Relaxed structures: R32 Ni3S2(10-11) on I4/mmm Ca4P2O(001)

5 cells of Ni3S2(10-11) on 4 of Ca4P2O(001), with [11-2-3] along [010]; the film is strained by +0.2% and −0.8% in the plane and +0.4% along its normal. The learned potential PET-MAD placed the film on the substrate, for up to three pairs of terminations. DFT then relaxed up to 6 Å on each side of the interface, with the rest of the substrate held and the rest of the film rigid, and the same atoms of each slab alone.

The strained slab of R32 Ni3S2(10-11) alone (45 Ni and 30 S atoms), relaxed in r2SCAN+rVV10:
75
Lattice="8.9659 0 0 0 8.9659 0 0 0 24" pbc="T T F"
S 8.481 0.88 6.925
S 3.101 2.673 6.925
S 6.688 4.467 6.925
S 1.308 6.26 6.924
S 4.895 8.053 6.925
Ni 6.313 0.738 7.06
Ni 0.934 2.531 7.06
Ni 4.52 4.324 7.06
Ni 8.106 6.117 7.059
Ni 2.727 7.91 7.059
Ni 4.054 0.903 7.936
Ni 7.64 2.696 7.936
Ni 2.261 4.489 7.936
Ni 5.847 6.282 7.936
Ni 0.468 8.076 7.936
Ni 7.687 0.427 9.033
S 5.861 1.785 8.964
Ni 2.307 2.221 9.033
S 0.481 3.578 8.964
Ni 5.893 4.014 9.033
S 4.067 5.372 8.964
Ni 0.514 5.807 9.033
S 7.654 7.165 8.964
Ni 4.1 7.6 9.033
S 2.274 8.958 8.964
Ni 6.26 0.902 10.972
S 8.508 0.918 11.021
Ni 0.88 2.695 10.972
S 3.129 2.711 11.021
Ni 4.467 4.489 10.972
S 6.715 4.504 11.021
S 1.336 6.298 11.021
Ni 8.053 6.282 10.972
Ni 2.673 8.075 10.972
S 4.922 8.091 11.021
Ni 4.024 0.935 12.005
Ni 7.61 2.728 12.005
Ni 2.231 4.521 12.005
Ni 5.817 6.314 12.005
Ni 0.438 8.108 12.005
S 2.212 0.029 12.989
Ni 7.592 0.461 13.03
S 5.798 1.822 12.989
Ni 2.212 2.254 13.03
S 0.419 3.615 12.989
Ni 5.799 4.047 13.03
S 4.005 5.408 12.989
Ni 0.419 5.84 13.03
S 7.592 7.201 12.989
Ni 4.005 7.633 13.03
Ni 6.158 0.945 14.969
S 8.432 0.923 15.033
Ni 0.779 2.738 14.969
S 3.052 2.716 15.033
Ni 4.365 4.531 14.969
S 6.639 4.509 15.033
S 1.259 6.302 15.033
Ni 7.952 6.324 14.969
Ni 2.572 8.117 14.969
S 4.846 8.095 15.033
Ni 3.974 0.928 16.065
Ni 7.56 2.721 16.065
Ni 2.18 4.514 16.065
Ni 5.767 6.307 16.065
Ni 0.387 8.1 16.065
Ni 7.444 0.357 16.937
Ni 2.065 2.15 16.937
Ni 5.651 3.943 16.937
Ni 0.272 5.736 16.937
Ni 3.858 7.529 16.937
S 5.795 1.783 17.057
S 0.415 3.576 17.057
S 4.002 5.369 17.057
S 7.588 7.162 17.057
S 2.208 8.955 17.057
